Relaxed surfaces of Ti3Re2C4 (R-3m)

Miller indices refer to the conventional cell with roughly a = 3.0 Å, c = 36.8 Å. A slab's termination, or an adsorbate's site, needn't be the most stable one. Unless it was free, the lattice is the bulk crystal's, which may come from another functional.

A (01-15) slab (40 C, 20 Re and 30 Ti atoms), relaxed in r2SCAN:
90
Lattice="5.9179 0 0 1.4795 13.383 0 0 0 26.9612" pbc="T T F"
C 2.959 0.673 7.816
C 5.918 0.673 7.816
Ti 2.959 12.459 7.797
Ti 5.918 12.459 7.797
C 1.479 11.051 8.075
C 4.438 11.051 8.075
Ti 2.959 9.564 8.53
Ti 5.918 9.564 8.53
Re 4.439 1.536 8.85
C 1.48 8.136 8.781
C 4.439 8.136 8.781
Re 1.48 1.537 8.85
C 1.48 5.242 9.159
C 4.439 5.242 9.159
Ti 2.959 6.735 9.22
Ti 5.918 6.735 9.22
Re 2.959 3.918 9.326
Re 5.918 3.918 9.326
C 2.959 13.127 9.923
C 5.918 13.127 9.923
Ti 1.48 11.442 10.194
Ti 4.439 11.442 10.194
C 2.959 10.065 10.59
C 5.918 10.065 10.59
Ti 1.48 8.557 11.001
Ti 4.439 8.557 11.001
Re 2.959 0.591 11.178
Re 5.918 0.591 11.178
Re 1.48 2.85 11.25
Re 4.438 2.849 11.25
C 2.959 7.061 11.326
C 5.918 7.061 11.326
Ti 1.48 5.617 11.691
Ti 4.439 5.616 11.691
C 2.959 3.911 12.28
C 5.918 3.911 12.28
C 1.48 12.218 12.289
C 4.438 12.218 12.289
Ti 2.959 10.529 12.673
Ti 5.918 10.529 12.673
C 1.479 9.154 13.126
C 4.438 9.154 13.126
Re 2.959 2.143 13.505
Re 5.918 2.143 13.504
Ti 2.959 7.659 13.481
Ti 5.918 7.659 13.481
Re 2.959 13.175 13.457
Re 5.918 13.175 13.457
C 1.479 6.163 13.835
C 4.438 6.163 13.835
Ti 2.959 4.789 14.288
Ti 5.918 4.789 14.288
C 1.479 3.099 14.673
C 4.439 3.099 14.673
C 2.959 11.406 14.682
C 5.918 11.406 14.681
Ti 1.479 9.701 15.27
Ti 4.438 9.701 15.27
C 2.959 8.257 15.635
C 5.918 8.257 15.635
Re 1.479 12.467 15.711
Re 4.439 12.468 15.711
Re 1.479 1.343 15.783
Re 4.439 1.343 15.783
Ti 1.479 6.761 15.96
Ti 4.438 6.761 15.96
C 2.959 5.252 16.371
C 5.918 5.252 16.371
Ti 1.479 3.876 16.767
Ti 4.438 3.876 16.767
C 2.959 2.19 17.038
C 5.918 2.19 17.038
Re 2.958 11.399 17.635
Re 5.917 11.399 17.635
Ti 2.959 8.582 17.741
Ti 5.918 8.582 17.741
C 1.479 10.075 17.802
C 4.438 10.075 17.802
Re 2.959 0.398 18.111
Re 5.918 0.398 18.111
C 1.479 7.181 18.18
C 4.438 7.182 18.18
Ti 2.959 5.753 18.431
Ti 5.918 5.753 18.431
C 1.479 4.266 18.886
C 4.438 4.266 18.886
C 1.479 1.261 19.146
C 4.438 1.261 19.146
Ti 2.959 2.859 19.164
Ti 5.918 2.859 19.164

A (01-15) slab (20 C, 10 Re and 15 Ti atoms), relaxed in r2SCAN:
45
Lattice="2.9589 0 0 1.4795 13.383 0 0 0 26.7241" pbc="T T F"
Ti 1.479 2.165 7.667
C 2.959 3.755 7.651
C 2.959 0.74 7.957
Ti 2.959 12.637 8.446
Re 1.479 4.649 8.728
Re 2.959 6.91 8.72
C 1.479 11.125 8.736
Ti 2.959 9.751 9.257
C 1.479 8.012 9.638
C 1.479 2.919 9.844
Ti 2.959 1.253 10.073
C 2.959 13.243 10.454
Ti 1.479 11.758 10.891
Re 2.959 3.867 11.049
Re 1.479 6.25 10.963
C 2.959 10.262 11.266
Ti 1.479 8.89 11.753
C 2.959 7.184 12.146
C 2.959 2.118 12.193
Ti 1.479 0.414 12.504
C 1.479 12.419 12.942
Re 2.959 5.416 13.325
Re 1.479 3.06 13.399
Ti 2.959 10.93 13.362
C 1.479 9.44 13.782
Ti 2.959 8.063 14.22
C 1.479 6.358 14.531
C 1.479 1.293 14.578
Ti 1.479 12.969 14.971
C 2.959 11.598 15.458
Re 1.479 4.61 15.675
Re 2.959 2.226 15.761
Ti 1.479 10.102 15.833
C 2.959 8.616 16.27
Ti 1.479 7.224 16.651
C 2.959 5.558 16.881
C 2.959 0.464 17.086
Ti 2.959 12.108 17.467
Re 1.479 1.566 18.004
Re 2.959 3.827 17.996
C 1.479 10.734 17.988
Ti 2.959 9.222 18.278
C 1.479 7.737 18.767
C 1.479 4.721 19.074
Ti 2.959 6.311 19.057

A (01-15) slab with C2Re2Ti3 beyond the crystal's formula (38 C, 20 Re and 30 Ti atoms), relaxed in r2SCAN:
88
Lattice="5.9179 0 0 1.4795 13.383 0 0 0 26.7241" pbc="T T F"
C 5.919 4.019 7.644
Ti 1.423 2.342 7.729
Ti 4.499 2.341 7.725
C 2.961 0.995 7.931
C 5.919 0.971 7.966
Ti 2.963 12.825 8.423
Ti 5.917 12.826 8.423
C 1.48 11.406 8.656
C 4.44 11.406 8.661
Re 1.473 4.834 8.787
Re 4.445 4.834 8.785
C 1.486 8.492 9.027
C 4.434 8.493 9.031
Ti 2.96 9.98 9.094
Ti 5.919 9.99 9.099
Re 2.96 7.122 9.172
Re 5.92 7.173 9.18
C 1.498 3.021 9.782
C 4.421 3.018 9.777
Ti 2.959 1.341 10.06
Ti 5.919 1.326 10.103
C 2.962 13.329 10.471
C 5.917 13.33 10.473
Ti 1.481 11.82 10.875
Ti 4.438 11.824 10.872
Re 2.965 3.86 11.049
Re 5.912 3.865 11.052
Re 1.453 6.119 11.125
Re 4.464 6.123 11.123
C 2.959 10.322 11.205
C 5.919 10.326 11.208
Ti 1.479 8.887 11.593
Ti 4.44 8.888 11.588
C 2.959 7.193 12.143
C 2.961 2.105 12.174
C 5.916 2.11 12.175
C 5.917 7.181 12.175
Ti 1.482 0.415 12.545
Ti 4.437 0.413 12.548
C 1.479 12.424 13.005
C 4.439 12.424 13.003
Re 1.486 3.067 13.333
Re 4.434 3.052 13.348
Re 2.964 5.425 13.376
Re 5.912 5.409 13.391
Ti 2.96 10.929 13.362
Ti 5.917 10.93 13.362
C 1.48 9.435 13.719
C 4.438 9.435 13.721
Ti 2.961 8.064 14.176
Ti 5.916 8.062 14.179
C 1.48 1.296 14.549
C 1.482 6.367 14.55
C 4.438 1.284 14.581
C 4.436 6.372 14.55
Ti 1.48 12.972 15.131
Ti 4.437 12.971 15.136
C 2.958 11.533 15.516
C 5.918 11.538 15.519
Re 2.934 2.353 15.601
Re 5.944 2.357 15.599
Re 1.485 4.611 15.672
Re 4.432 4.616 15.675
Ti 1.478 10.039 15.849
Ti 4.439 10.035 15.852
C 2.96 8.53 16.251
C 5.915 8.531 16.253
Ti 1.478 7.15 16.621
Ti 4.438 7.136 16.664
C 2.976 5.458 16.947
C 5.9 5.456 16.942
Re 1.477 1.304 17.544
Re 4.438 1.354 17.552
Ti 2.958 11.87 17.625
Ti 5.917 11.879 17.63
C 4.442 13.366 17.693
C 7.391 13.368 17.697
Re 2.953 3.642 17.939
Re 5.924 3.642 17.937
C 1.479 10.454 18.068
C 4.437 10.453 18.063
Ti 2.96 9.033 18.302
Ti 5.914 9.035 18.301
C 1.478 7.505 18.758
C 4.437 7.481 18.793
Ti 2.899 6.136 18.999
Ti 5.974 6.134 18.995
C 1.479 4.458 19.08
